Relaxed structures from a DFT study of an adlayer of (CH3)3CN on Al-terminated Al3Ta(110)

They can include metastable forms and reference structures, such as a clean host or a free molecule. Learned potentials proposed many of the starting structures, and made any amorphous part.

A slab (Al88C20H45N5Ta24), relaxed in rev-vdW-DF2 with the first 64 atoms held:
182
Lattice="13.8361 0 0 -3.2695 13.4442 0 0 0 27.5" pbc="T T F"
Al 2.39 0.84 6
Al 9.308 0.84 6
Al 0.252 2.521 6
Al 7.17 2.521 6
Al 5.032 4.201 6
Al 11.95 4.201 6
Al 2.893 5.882 6
Al 9.811 5.882 6
Al 0.755 7.562 6
Al 7.673 7.562 6
Al -1.383 9.243 6
Al 5.535 9.243 6
Al 3.397 10.923 6
Al 10.315 10.923 6
Al 1.259 12.604 6
Al 8.177 12.604 6
Al 0 0 7.36
Ta 6.918 0 7.36
Al 4.78 1.681 7.36
Ta 11.698 1.681 7.36
Ta 2.642 3.361 7.36
Al 9.56 3.361 7.36
Al 0.503 5.042 7.36
Ta 7.421 5.042 7.36
Ta -1.635 6.722 7.36
Al 5.283 6.722 7.36
Ta 3.145 8.403 7.36
Al 10.063 8.403 7.36
Al 1.007 10.083 7.36
Ta 7.925 10.083 7.36
Ta -1.131 11.764 7.36
Al 5.787 11.764 7.36
Al 2.39 0.84 8.72
Al 9.308 0.84 8.72
Al 0.252 2.521 8.72
Al 7.17 2.521 8.72
Al 5.032 4.201 8.72
Al 11.95 4.201 8.72
Al 2.893 5.882 8.72
Al 9.811 5.882 8.72
Al 0.755 7.562 8.72
Al 7.673 7.562 8.72
Al -1.383 9.243 8.72
Al 5.535 9.243 8.72
Al 3.397 10.923 8.72
Al 10.315 10.923 8.72
Al 1.259 12.604 8.72
Al 8.177 12.604 8.72
Ta 0 0 10.079
Al 6.918 0 10.079
Ta 4.78 1.681 10.079
Al 11.698 1.681 10.079
Al 2.642 3.361 10.079
Ta 9.56 3.361 10.079
Ta 0.503 5.042 10.079
Al 7.421 5.042 10.079
Al -1.635 6.722 10.079
Ta 5.283 6.722 10.079
Al 3.145 8.403 10.079
Ta 10.063 8.403 10.079
Ta 1.007 10.083 10.079
Al 7.925 10.083 10.079
Al -1.131 11.764 10.079
Ta 5.787 11.764 10.079
Al 2.394 0.832 11.425
Al 9.282 0.83 11.433
Al 0.25 2.517 11.399
Al 7.168 2.509 11.434
Al 5.032 4.206 11.401
Al 11.947 4.213 11.42
Al 2.889 5.89 11.43
Al 9.821 5.887 11.433
Al 7.673 7.566 11.44
Al -1.38 9.229 11.407
Al 5.543 9.241 11.439
Al 3.395 10.925 11.394
Al 10.314 10.92 11.372
Al 1.251 12.607 11.446
Al 8.17 12.604 11.396
Al 0.764 7.559 11.451
Ta 11.684 1.677 12.754
Ta 2.642 3.366 12.755
Ta 7.428 5.03 12.754
Ta 6.914 0.023 12.868
Al 4.78 1.715 12.947
Al 9.55 3.35 12.863
Al 0.504 5.01 12.938
Al 5.291 6.698 12.936
Ta 12.206 6.692 12.874
Ta 3.141 8.377 12.87
Ta 7.919 10.08 12.851
Ta -1.132 11.785 12.866
Al -0.006 0.028 12.961
Al 10.052 8.374 12.98
Al 1.002 10.08 12.973
Al 5.787 11.776 12.966
Al 2.327 0.979 14.047
Al 0.245 2.505 14.034
Al 11.986 4.052 14.049
Al 5.042 4.206 14.044
Al -1.403 9.26 14.034
Al 3.39 10.923 14.007
Al 10.314 10.928 13.965
Al 8.199 12.609 14.011
Al 9.423 0.814 14.075
Al 7.134 2.644 14.087
Al 2.944 5.748 14.067
Al 9.706 5.887 14.065
Al 7.709 7.482 14.086
Al 0.673 7.59 14.101
Al 5.472 9.284 14.083
Al 1.32 12.583 14.097
N 11.296 5.52 14.947
N 2.325 7.287 14.933
N -0.344 12.883 14.918
N 7.837 1.17 14.987
N 7.12 9.033 14.956
H 4.752 7.755 16.024
H 9.57 9.44 16.119
H 0.551 0.038 16.153
H -2.606 11.7 16.239
H -0.283 5.111 16.288
H 3 9.675 16.272
H -0.396 10.558 16.34
H 8.789 11.037 16.307
H 6.312 11.204 16.318
C 11.448 5.655 16.429
C 2.629 7.527 16.379
C 7.406 9.341 16.402
H 4.376 12.232 16.358
C -0.677 12.704 16.37
H 2.768 12.98 16.422
C 7.683 0.961 16.468
H -1.365 7.58 16.452
H 10.699 7.69 16.454
H 1.292 9.222 16.493
H 5.822 2.103 16.564
H 4.294 6.123 16.558
C 8.774 9.99 16.646
C -2.187 12.641 16.629
C 4.083 7.198 16.696
H 9.709 0.196 16.784
H 2.656 1.405 16.808
H 12.491 3.781 16.815
H 10.088 3.99 16.759
H 9.288 5.577 16.816
C 2.323 8.967 16.778
H 1.061 11.472 16.818
C 3.794 13.049 16.809
H 4.231 0.586 16.947
H 9.577 1.972 16.874
H 7.285 3.059 16.931
C -1.161 4.865 16.902
H 1.864 5.556 16.924
C 11.554 7.121 16.851
H 8.306 7.436 16.934
H 5.337 9.835 16.935
C 6.338 10.296 16.944
C -0.035 11.43 16.911
H 6.531 7.408 16.987
C 3.154 0.474 17.133
C 9.071 1.028 17.128
C 6.806 2.074 17.061
C 10.205 5.032 17.091
H 0.681 6.883 17.106
C 1.739 6.609 17.225
C 7.413 8.022 17.199
H 4.325 7.465 17.736
H 9.007 9.981 17.724
H -2.387 12.671 17.712
H 11.559 7.217 17.949
H 2.429 9.107 17.866
H 3.766 12.9 17.902
H -0.921 5.082 17.955
H 6.561 10.602 17.979
H -0.284 11.275 17.973
H 6.637 1.917 18.138
H 2.998 0.364 18.218
H 8.991 0.962 18.225
H 10.294 5.042 18.19
H 1.995 6.695 18.293
H 7.451 8.219 18.283

A slab (Al88C24H54N6Ta24), relaxed in rev-vdW-DF2 with the first 64 atoms held:
196
Lattice="13.8361 0 0 -3.2695 13.4442 0 0 0 27.5" pbc="T T F"
Al 2.39 0.84 6
Al 9.308 0.84 6
Al 0.252 2.521 6
Al 7.17 2.521 6
Al 5.032 4.201 6
Al 11.95 4.201 6
Al 2.893 5.882 6
Al 9.811 5.882 6
Al 0.755 7.562 6
Al 7.673 7.562 6
Al -1.383 9.243 6
Al 5.535 9.243 6
Al 3.397 10.923 6
Al 10.315 10.923 6
Al 1.259 12.604 6
Al 8.177 12.604 6
Al 0 0 7.36
Ta 6.918 0 7.36
Al 4.78 1.681 7.36
Ta 11.698 1.681 7.36
Ta 2.642 3.361 7.36
Al 9.56 3.361 7.36
Al 0.503 5.042 7.36
Ta 7.421 5.042 7.36
Ta -1.635 6.722 7.36
Al 5.283 6.722 7.36
Ta 3.145 8.403 7.36
Al 10.063 8.403 7.36
Al 1.007 10.083 7.36
Ta 7.925 10.083 7.36
Ta -1.131 11.764 7.36
Al 5.787 11.764 7.36
Al 2.39 0.84 8.72
Al 9.308 0.84 8.72
Al 0.252 2.521 8.72
Al 7.17 2.521 8.72
Al 5.032 4.201 8.72
Al 11.95 4.201 8.72
Al 2.893 5.882 8.72
Al 9.811 5.882 8.72
Al 0.755 7.562 8.72
Al 7.673 7.562 8.72
Al -1.383 9.243 8.72
Al 5.535 9.243 8.72
Al 3.397 10.923 8.72
Al 10.315 10.923 8.72
Al 1.259 12.604 8.72
Al 8.177 12.604 8.72
Ta 0 0 10.079
Al 6.918 0 10.079
Ta 4.78 1.681 10.079
Al 11.698 1.681 10.079
Al 2.642 3.361 10.079
Ta 9.56 3.361 10.079
Ta 0.503 5.042 10.079
Al 7.421 5.042 10.079
Al -1.635 6.722 10.079
Ta 5.283 6.722 10.079
Al 3.145 8.403 10.079
Ta 10.063 8.403 10.079
Ta 1.007 10.083 10.079
Al 7.925 10.083 10.079
Al -1.131 11.764 10.079
Ta 5.787 11.764 10.079
Al 2.39 0.826 11.436
Al 9.301 0.84 11.434
Al 0.241 2.517 11.392
Al 11.934 4.202 11.425
Al 2.894 5.877 11.427
Al 9.813 5.877 11.444
Al 0.768 7.558 11.434
Al 7.669 7.563 11.438
Al -1.38 9.234 11.383
Al 5.539 9.229 11.431
Al 3.396 10.913 11.405
Al 10.305 10.924 11.373
Al 1.246 12.602 11.443
Al 8.168 12.615 11.437
Al 7.16 2.518 11.452
Al 5.032 4.191 11.45
Ta 7.42 5.039 12.702
Ta 6.914 0.002 12.767
Ta 2.641 3.358 12.756
Al 4.793 1.699 12.909
Ta 11.663 1.667 12.861
Al 9.514 3.355 12.936
Al 0.497 5.012 12.906
Ta -1.629 6.704 12.856
Al 5.286 6.677 12.935
Ta 3.136 8.365 12.867
Ta 7.904 10.083 12.856
Ta -1.12 11.776 12.853
Al 5.761 11.755 12.918
Al -0.002 0.013 12.963
Al 10.04 8.371 12.975
Al 1.023 10.09 12.975
Al 0.266 2.525 14.009
Al -1.397 9.264 13.981
Al 3.394 10.945 14.036
Al 10.334 10.91 13.964
Al 9.167 0.827 14.073
Al 2.34 0.956 14.082
Al 11.994 4.121 14.058
Al 2.916 5.725 14.054
Al 9.721 5.898 14.091
Al 7.708 7.464 14.073
Al 0.667 7.584 14.063
Al 5.444 9.273 14.068
Al 8.223 12.529 14.069
Al 1.355 12.595 14.1
Al 7.157 2.555 14.228
Al 5.067 4.196 14.224
N 10.821 0.599 14.935
N 2.283 7.249 14.931
N 7.069 8.986 14.947
N -0.303 12.867 14.949
N 11.355 5.631 14.96
N 6.087 3.353 15.513
H 10.631 3.068 15.96
H 4.629 8.056 16.034
H 12.997 1.864 16.218
H 9.481 9.219 16.207
H -2.681 12.139 16.152
H -0.247 4.968 16.263
H 4.451 6.32 16.307
H -0.84 7.583 16.292
H 11.276 8.028 16.299
H 2.642 9.624 16.291
H -1.659 10.693 16.349
H 8.795 10.86 16.268
H 6.124 11.062 16.297
C 11.006 0.971 16.371
C 11.615 5.884 16.421
C 2.594 7.453 16.377
C 7.316 9.249 16.407
H 0.826 10.941 16.408
C -0.561 12.586 16.412
H 12.995 0.108 16.499
H 9.213 2.178 16.539
H 5.498 0.999 16.645
C 4.082 7.31 16.623
C 10.304 2.289 16.662
H 3.73 3.1 16.72
C 12.018 7.331 16.722
H 1.046 8.934 16.69
C 8.703 9.844 16.676
C -1.803 11.732 16.68
H 1.614 0.998 16.789
C 12.485 1.05 16.754
H 2.075 5.374 16.835
H 8.096 7.27 16.821
C 5.909 3.113 16.948
H 12.336 3.893 16.931
H 9.822 4.713 16.91
C -1.131 4.926 16.918
C 2.13 8.825 16.85
H 3.383 1.131 16.966
H 7.192 1.347 17.018
H 6.345 7.368 16.983
H 5.258 9.681 17.007
C 6.232 10.186 16.952
C 0.642 11.847 16.999
H 1.551 12.469 16.979
H 6.04 13.181 16.968
C 2.521 0.478 17.141
H 9.629 6.468 17.064
C 10.325 5.635 17.218
C 1.87 6.39 17.212
H 0.79 6.557 17.187
C 7.274 7.912 17.163
H 7.633 12.401 17.184
C 6.155 1.629 17.262
C 7.089 13.35 17.261
C 4.494 3.517 17.393
H 4.392 4.611 17.376
H 7.945 3.687 17.489
H 6.781 5.031 17.5
H 10.495 2.626 17.693
C 6.914 3.966 17.745
H 4.32 7.449 17.689
H 12.599 1.225 17.836
H -1.771 7.493 17.811
H 8.898 9.887 17.76
H -2.025 11.722 17.76
H -0.813 5.176 17.943
H 2.332 8.968 17.924
H 6.479 10.54 17.965
H 0.46 11.544 18.043
H 2.421 0.325 18.229
H 7.389 8.066 18.249
H 10.376 0.223 18.316
H 5.978 1.399 18.326
H 10.535 5.575 18.299
H 2.196 6.438 18.264
H 4.282 3.179 18.421
H 6.777 3.833 18.831

A slab (Al88C24H54N6Ta24), relaxed in rev-vdW-DF2 with the first 64 atoms held:
196
Lattice="13.8361 0 0 -3.2695 13.4442 0 0 0 27.5" pbc="T T F"
Al 2.39 0.84 6
Al 9.308 0.84 6
Al 0.252 2.521 6
Al 7.17 2.521 6
Al 5.032 4.201 6
Al 11.95 4.201 6
Al 2.893 5.882 6
Al 9.811 5.882 6
Al 0.755 7.562 6
Al 7.673 7.562 6
Al -1.383 9.243 6
Al 5.535 9.243 6
Al 3.397 10.923 6
Al 10.315 10.923 6
Al 1.259 12.604 6
Al 8.177 12.604 6
Al 0 0 7.36
Ta 6.918 0 7.36
Al 4.78 1.681 7.36
Ta 11.698 1.681 7.36
Ta 2.642 3.361 7.36
Al 9.56 3.361 7.36
Al 0.503 5.042 7.36
Ta 7.421 5.042 7.36
Ta -1.635 6.722 7.36
Al 5.283 6.722 7.36
Ta 3.145 8.403 7.36
Al 10.063 8.403 7.36
Al 1.007 10.083 7.36
Ta 7.925 10.083 7.36
Ta -1.131 11.764 7.36
Al 5.787 11.764 7.36
Al 2.39 0.84 8.72
Al 9.308 0.84 8.72
Al 0.252 2.521 8.72
Al 7.17 2.521 8.72
Al 5.032 4.201 8.72
Al 11.95 4.201 8.72
Al 2.893 5.882 8.72
Al 9.811 5.882 8.72
Al 0.755 7.562 8.72
Al 7.673 7.562 8.72
Al -1.383 9.243 8.72
Al 5.535 9.243 8.72
Al 3.397 10.923 8.72
Al 10.315 10.923 8.72
Al 1.259 12.604 8.72
Al 8.177 12.604 8.72
Ta 0 0 10.079
Al 6.918 0 10.079
Ta 4.78 1.681 10.079
Al 11.698 1.681 10.079
Al 2.642 3.361 10.079
Ta 9.56 3.361 10.079
Ta 0.503 5.042 10.079
Al 7.421 5.042 10.079
Al -1.635 6.722 10.079
Ta 5.283 6.722 10.079
Al 3.145 8.403 10.079
Ta 10.063 8.403 10.079
Ta 1.007 10.083 10.079
Al 7.925 10.083 10.079
Al -1.131 11.764 10.079
Ta 5.787 11.764 10.079
Al 2.39 0.825 11.436
Al 9.302 0.84 11.434
Al 0.241 2.517 11.391
Al 11.934 4.202 11.425
Al 2.895 5.876 11.427
Al 9.813 5.877 11.444
Al 0.769 7.558 11.433
Al 7.67 7.562 11.437
Al -1.379 9.234 11.383
Al 5.539 9.228 11.431
Al 3.396 10.912 11.405
Al 10.305 10.924 11.374
Al 1.246 12.601 11.443
Al 8.168 12.614 11.437
Al 7.161 2.517 11.452
Al 5.033 4.191 11.45
Ta 7.422 5.039 12.704
Ta 6.915 0.001 12.767
Ta 2.642 3.356 12.755
Al 4.792 1.695 12.907
Ta 11.664 1.666 12.861
Al 9.515 3.354 12.937
Al 0.498 5.012 12.906
Ta -1.628 6.702 12.855
Al 5.286 6.676 12.936
Ta 3.137 8.365 12.867
Ta 7.906 10.081 12.856
Ta -1.119 11.775 12.854
Al 5.763 11.754 12.918
Al 0 0.012 12.964
Al 10.042 8.371 12.974
Al 1.024 10.089 12.975
Al 0.267 2.524 14.008
Al -1.397 9.262 13.981
Al 3.396 10.944 14.036
Al 10.335 10.909 13.965
Al 9.171 0.825 14.075
Al 2.341 0.954 14.083
Al 11.995 4.119 14.058
Al 2.916 5.725 14.053
Al 9.723 5.898 14.091
Al 7.711 7.462 14.071
Al 0.668 7.584 14.062
Al 5.445 9.272 14.069
Al 8.225 12.527 14.069
Al 1.356 12.594 14.101
Al 7.157 2.547 14.223
Al 5.06 4.191 14.219
N 10.825 0.597 14.935
N 2.282 7.249 14.931
N 7.071 8.982 14.947
N 11.356 5.629 14.962
N -0.3 12.866 14.953
N 6.088 3.351 15.504
H 10.621 3.062 15.964
H 4.622 8.072 16.038
H 12.999 1.881 16.214
H 9.485 9.194 16.2
H -2.675 12.125 16.159
H -0.247 4.962 16.265
H 4.454 6.333 16.306
H -0.833 7.579 16.291
H 11.284 8.028 16.297
H 2.632 9.627 16.288
H 8.813 10.84 16.27
H 6.142 11.06 16.301
C 11.018 0.969 16.371
C 11.617 5.883 16.422
C 2.59 7.456 16.377
C 7.322 9.239 16.407
H -1.64 10.687 16.353
H 0.841 10.953 16.423
C -0.558 12.588 16.416
H 13.015 0.123 16.478
H 5.491 1.004 16.635
H 9.216 2.159 16.555
C 4.079 7.321 16.624
C 12.498 1.057 16.745
C 10.307 2.281 16.669
H 3.732 3.107 16.722
C 12.023 7.329 16.721
H 1.036 8.933 16.684
C 8.713 9.822 16.675
C -1.793 11.725 16.685
H 1.601 0.993 16.785
H 2.082 5.375 16.838
H 8.089 7.254 16.817
C 2.121 8.827 16.848
C 5.913 3.114 16.94
H 12.333 3.891 16.934
H 9.825 4.713 16.917
C -1.131 4.923 16.92
H 3.368 1.141 16.968
H 7.187 1.341 17.008
H 6.338 7.362 16.977
H 5.269 9.686 17.015
C 6.246 10.183 16.956
C 0.65 11.861 17.008
H 1.554 12.489 16.986
H 6.065 13.167 16.981
C 2.512 0.481 17.142
H 9.632 6.468 17.063
C 10.328 5.637 17.221
C 1.871 6.39 17.213
H 0.79 6.552 17.187
C 7.27 7.9 17.159
H 7.663 12.394 17.177
C 6.151 1.628 17.253
C 7.115 13.34 17.263
C 4.501 3.525 17.389
H 4.403 4.619 17.367
H 7.953 3.682 17.47
H 6.792 5.028 17.492
H 10.504 2.619 17.698
C 6.924 3.963 17.733
H 4.315 7.459 17.691
H 12.619 1.223 17.828
H -1.764 7.493 17.811
H 8.912 9.859 17.759
H -2.013 11.711 17.765
H -0.813 5.172 17.945
H 2.319 8.972 17.922
H 6.499 10.536 17.968
H 0.468 11.563 18.054
H 2.41 0.33 18.229
H 7.385 8.05 18.245
H 10.411 0.209 18.319
H 5.973 1.399 18.316
H 10.539 5.581 18.302
H 2.196 6.442 18.265
H 4.293 3.193 18.42
H 6.794 3.826 18.82

A slab (Al88C24H54N6Ta24), relaxed in rev-vdW-DF2 with the first 64 atoms held:
196
Lattice="13.8361 0 0 -3.2695 13.4442 0 0 0 27.5" pbc="T T F"
Al 2.39 0.84 6
Al 9.308 0.84 6
Al 0.252 2.521 6
Al 7.17 2.521 6
Al 5.032 4.201 6
Al 11.95 4.201 6
Al 2.893 5.882 6
Al 9.811 5.882 6
Al 0.755 7.562 6
Al 7.673 7.562 6
Al -1.383 9.243 6
Al 5.535 9.243 6
Al 3.397 10.923 6
Al 10.315 10.923 6
Al 1.259 12.604 6
Al 8.177 12.604 6
Al 0 0 7.36
Ta 6.918 0 7.36
Al 4.78 1.681 7.36
Ta 11.698 1.681 7.36
Ta 2.642 3.361 7.36
Al 9.56 3.361 7.36
Al 0.503 5.042 7.36
Ta 7.421 5.042 7.36
Ta -1.635 6.722 7.36
Al 5.283 6.722 7.36
Ta 3.145 8.403 7.36
Al 10.063 8.403 7.36
Al 1.007 10.083 7.36
Ta 7.925 10.083 7.36
Ta -1.131 11.764 7.36
Al 5.787 11.764 7.36
Al 2.39 0.84 8.72
Al 9.308 0.84 8.72
Al 0.252 2.521 8.72
Al 7.17 2.521 8.72
Al 5.032 4.201 8.72
Al 11.95 4.201 8.72
Al 2.893 5.882 8.72
Al 9.811 5.882 8.72
Al 0.755 7.562 8.72
Al 7.673 7.562 8.72
Al -1.383 9.243 8.72
Al 5.535 9.243 8.72
Al 3.397 10.923 8.72
Al 10.315 10.923 8.72
Al 1.259 12.604 8.72
Al 8.177 12.604 8.72
Ta 0 0 10.079
Al 6.918 0 10.079
Ta 4.78 1.681 10.079
Al 11.698 1.681 10.079
Al 2.642 3.361 10.079
Ta 9.56 3.361 10.079
Ta 0.503 5.042 10.079
Al 7.421 5.042 10.079
Al -1.635 6.722 10.079
Ta 5.283 6.722 10.079
Al 3.145 8.403 10.079
Ta 10.063 8.403 10.079
Ta 1.007 10.083 10.079
Al 7.925 10.083 10.079
Al -1.131 11.764 10.079
Ta 5.787 11.764 10.079
Al 2.391 0.845 11.427
Al 9.296 0.836 11.396
Al 0.257 2.524 11.418
Al 7.152 2.519 11.434
Al 5.016 4.192 11.446
Al 11.946 4.2 11.435
Al 9.821 5.879 11.427
Al 0.754 7.549 11.428
Al 7.677 7.554 11.37
Al -1.385 9.228 11.396
Al 5.528 9.244 11.372
Al 3.396 10.936 11.418
Al 10.299 10.912 11.429
Al 1.261 12.602 11.442
Al 8.174 12.584 11.434
Al 2.881 5.87 11.461
Ta 11.69 1.667 12.741
Ta 7.407 5.028 12.837
Ta 3.128 8.401 12.845
Ta -1.134 11.751 12.75
Al 10.55 13.417 12.846
Ta 2.614 3.33 12.866
Al 9.546 3.339 12.899
Ta 12.181 6.705 12.86
Al 0.993 10.081 12.914
Ta 7.941 10.095 12.856
Ta 3.647 13.429 12.852
Al 4.766 1.656 12.958
Al 0.488 5.026 12.966
Al 5.252 6.696 12.958
Al 10.075 8.412 12.977
Al 5.806 11.782 12.964
Al 9.33 0.867 14.022
Al 0.112 2.504 14.034
Al 9.706 5.904 14.049
Al 7.644 7.578 13.957
Al 5.56 9.226 13.961
Al -1.373 9.259 14.021
Al 3.46 10.85 14.032
Al 2.417 0.687 14.055
Al 7.213 2.471 14.092
Al 11.945 4.093 14.08
Al 4.931 4.224 14.089
Al 2.929 5.847 14.135
Al 0.676 7.592 14.069
Al 10.444 10.91 14.075
Al 1.201 12.581 14.106
Al 8.136 12.715 14.094
N 1.633 2.072 14.979
N 6.558 3.998 14.975
N 11.258 5.548 15.01
N 2.307 7.397 14.99
N 8.86 11.25 14.996
N 2.847 12.336 14.979
H 5.794 6.35 16.022
H 5.322 12.736 16.019
H 7.573 6.462 16.079
H 1.386 9.695 16.095
H 5.4 1.12 16.155
H 7.173 1.276 16.176
H 8.89 4.206 16.181
H -0.249 6.046 16.201
H 3.939 9.486 16.161
H 4.69 7.883 16.294
H 0.64 4.081 16.444
C 6.762 4.452 16.39
H -1.175 7.557 16.351
H 10.248 7.597 16.398
C 2.512 7.855 16.41
H 8.074 8.925 16.38
H 6.741 10.102 16.376
C 3.187 12.696 16.39
H 3.794 2.096 16.528
C 1.654 2.168 16.465
H 2.409 4.166 16.484
C 11.452 5.799 16.472
C 6.695 5.976 16.53
C 8.721 11.003 16.476
C 6.32 0.745 16.62
H 10.484 9.714 16.598
H 0.552 0.309 16.684
H 13.346 1.755 16.669
C -1.081 6.532 16.731
C 3.869 8.513 16.663
H 4.762 11.207 16.741
C 4.62 12.297 16.746
H 3.023 0.511 16.816
H 0.428 8.353 16.76
C 1.406 8.84 16.788
C 7.732 9.882 16.802
H 7.252 12.588 16.784
C 1.542 3.623 16.879
C 8.104 3.939 16.902
H 4.659 4.326 16.945
H 10.822 11.438 16.909
C 0.476 1.355 17.023
C 2.953 1.593 17.017
H 8.105 2.844 17.01
H 10.658 3.808 16.983
H 12.427 3.914 16.964
H 9.362 6.179 17.023
C 10.33 6.69 17.02
H 8.943 13.118 16.963
C 10.09 10.63 17.068
H 1.182 12.127 17.072
C 11.507 4.457 17.227
H 3.29 5.979 17.186
H 1.512 6.105 17.249
C 8.243 12.294 17.158
H 5.575 2.841 17.279
C 5.629 3.928 17.286
C 2.446 6.66 17.367
H 2.448 10.921 17.396
C 2.235 11.989 17.365
H 6.654 6.272 17.59
H 6.307 0.971 17.697
H 4.017 8.677 17.743
H -0.85 6.569 17.808
H 1.546 9.216 17.813
H 4.886 12.665 17.751
H 8.358 4.372 17.882
H 7.628 9.767 17.893
H 1.509 3.743 17.974
H 0.472 1.367 18.125
H 3.037 1.746 18.105
H 10.547 7.006 18.053
H 10.014 10.444 18.152
H 8.164 12.159 18.249
H 5.78 4.258 18.327
H 11.516 4.623 18.317
H 2.511 7.006 18.411
H 2.366 12.388 18.383

A slab (Al88C24H54N6Ta24), relaxed in rev-vdW-DF2 with the first 64 atoms held:
196
Lattice="13.8361 0 0 -3.2695 13.4442 0 0 0 27.5" pbc="T T F"
Al 2.39 0.84 6
Al 9.308 0.84 6
Al 0.252 2.521 6
Al 7.17 2.521 6
Al 5.032 4.201 6
Al 11.95 4.201 6
Al 2.893 5.882 6
Al 9.811 5.882 6
Al 0.755 7.562 6
Al 7.673 7.562 6
Al -1.383 9.243 6
Al 5.535 9.243 6
Al 3.397 10.923 6
Al 10.315 10.923 6
Al 1.259 12.604 6
Al 8.177 12.604 6
Al 0 0 7.36
Ta 6.918 0 7.36
Al 4.78 1.681 7.36
Ta 11.698 1.681 7.36
Ta 2.642 3.361 7.36
Al 9.56 3.361 7.36
Al 0.503 5.042 7.36
Ta 7.421 5.042 7.36
Ta -1.635 6.722 7.36
Al 5.283 6.722 7.36
Ta 3.145 8.403 7.36
Al 10.063 8.403 7.36
Al 1.007 10.083 7.36
Ta 7.925 10.083 7.36
Ta -1.131 11.764 7.36
Al 5.787 11.764 7.36
Al 2.39 0.84 8.72
Al 9.308 0.84 8.72
Al 0.252 2.521 8.72
Al 7.17 2.521 8.72
Al 5.032 4.201 8.72
Al 11.95 4.201 8.72
Al 2.893 5.882 8.72
Al 9.811 5.882 8.72
Al 0.755 7.562 8.72
Al 7.673 7.562 8.72
Al -1.383 9.243 8.72
Al 5.535 9.243 8.72
Al 3.397 10.923 8.72
Al 10.315 10.923 8.72
Al 1.259 12.604 8.72
Al 8.177 12.604 8.72
Ta 0 0 10.079
Al 6.918 0 10.079
Ta 4.78 1.681 10.079
Al 11.698 1.681 10.079
Al 2.642 3.361 10.079
Ta 9.56 3.361 10.079
Ta 0.503 5.042 10.079
Al 7.421 5.042 10.079
Al -1.635 6.722 10.079
Ta 5.283 6.722 10.079
Al 3.145 8.403 10.079
Ta 10.063 8.403 10.079
Ta 1.007 10.083 10.079
Al 7.925 10.083 10.079
Al -1.131 11.764 10.079
Ta 5.787 11.764 10.079
Al 2.392 0.845 11.425
Al 9.296 0.836 11.394
Al 0.257 2.524 11.412
Al 7.153 2.518 11.428
Al 11.947 4.202 11.436
Al 9.822 5.881 11.427
Al 0.756 7.549 11.431
Al 7.676 7.554 11.372
Al -1.384 9.23 11.397
Al 5.527 9.244 11.368
Al 3.395 10.934 11.419
Al 10.298 10.914 11.431
Al 1.26 12.6 11.443
Al 8.172 12.584 11.432
Al 5.019 4.19 11.451
Al 2.884 5.869 11.458
Ta 11.69 1.67 12.741
Ta 7.415 5.022 12.842
Ta 3.13 8.397 12.836
Ta -1.136 11.755 12.753
Al 10.547 13.42 12.846
Ta 2.615 3.327 12.863
Al 9.556 3.342 12.907
Ta 12.183 6.713 12.858
Al 0.992 10.078 12.911
Ta 7.937 10.096 12.857
Ta 3.647 13.426 12.853
Al 4.765 1.653 12.955
Al 0.491 5.031 12.958
Al 5.256 6.69 12.961
Al 10.074 8.415 12.974
Al 5.801 11.778 12.968
Al 9.333 0.854 14.018
Al 0.103 2.518 14.017
Al 9.722 5.911 14.05
Al 7.648 7.575 13.961
Al 5.557 9.22 13.952
Al -1.372 9.264 14.023
Al 3.449 10.852 14.032
Al 2.409 0.696 14.051
Al 7.223 2.45 14.071
Al 11.949 4.116 14.085
Al 4.947 4.218 14.102
Al 2.933 5.829 14.128
Al 0.683 7.596 14.082
Al 10.44 10.908 14.081
Al 1.19 12.588 14.109
Al 8.136 12.718 14.085
N 1.638 2.111 14.945
N 6.584 3.965 14.969
N 11.304 5.612 14.995
N 2.296 7.349 15.015
N 8.85 11.252 14.993
N 2.812 12.32 15.002
H 5.985 6.301 16.023
H 4.351 9.062 16.02
H 1.839 9.792 15.989
H 8.961 4.089 16.14
H 7.751 6.333 16.134
H 6.155 1.266 16.169
H -0.19 6.177 16.157
H 4.686 7.333 16.218
H 5.124 11.733 16.184
H 7.856 0.752 16.302
H -1.102 7.695 16.339
C 1.653 2.241 16.428
H 0.783 4.221 16.358
H 2.552 4.181 16.432
C 6.84 4.366 16.391
C 11.521 5.904 16.449
H 10.236 7.649 16.352
C 2.603 7.811 16.409
H 8.187 8.912 16.378
H 6.774 9.991 16.39
C 3.142 12.584 16.443
H 3.793 1.904 16.464
C 8.688 11.03 16.474
H 13.317 1.987 16.643
C 6.844 5.883 16.56
C 4.077 8.163 16.586
H 0.413 0.471 16.674
C 6.84 0.578 16.685
C -1.019 6.659 16.696
H 10.53 9.868 16.683
H 7.099 12.515 16.693
C 1.641 3.705 16.817
H 0.669 8.738 16.817
C 1.733 9.013 16.759
C 7.782 9.842 16.804
H 2.798 0.471 16.856
H 8.165 2.71 16.933
C 8.179 3.805 16.862
H 10.748 11.624 16.914
C 4.293 11.688 16.909
H 8.741 13.167 16.936
C 0.417 1.524 16.998
C 2.893 1.56 16.994
H 10.766 3.914 17.003
H 12.537 4.049 16.965
H 4.748 4.323 16.998
C 10.385 6.771 17.003
H 3.973 10.649 17.025
H 1.352 11.444 17.028
H 9.445 6.213 17.069
C 10.068 10.777 17.104
C 8.092 12.295 17.114
H 5.581 2.769 17.222
C 11.609 4.579 17.229
H 1.224 13.197 17.247
C 5.701 3.853 17.289
H 1.373 6.244 17.34
C 1.902 12.342 17.323
H 3.123 5.922 17.358
C 2.356 6.703 17.445
H 6.78 6.173 17.621
H 4.322 8.335 17.647
H 2.024 9.435 17.733
H 6.832 0.806 17.764
H -0.783 6.68 17.772
H 1.596 3.841 17.91
H 8.453 4.205 17.852
H 7.696 9.717 17.897
H 4.679 12.027 17.885
H 10.628 7.138 18.014
H 0.417 1.551 18.101
H 3.018 1.758 18.072
H 9.987 10.64 18.194
H 7.976 12.17 18.203
H 5.897 4.111 18.343
H 11.626 4.764 18.316
H 2.193 12.242 18.381
H 2.431 7.128 18.46
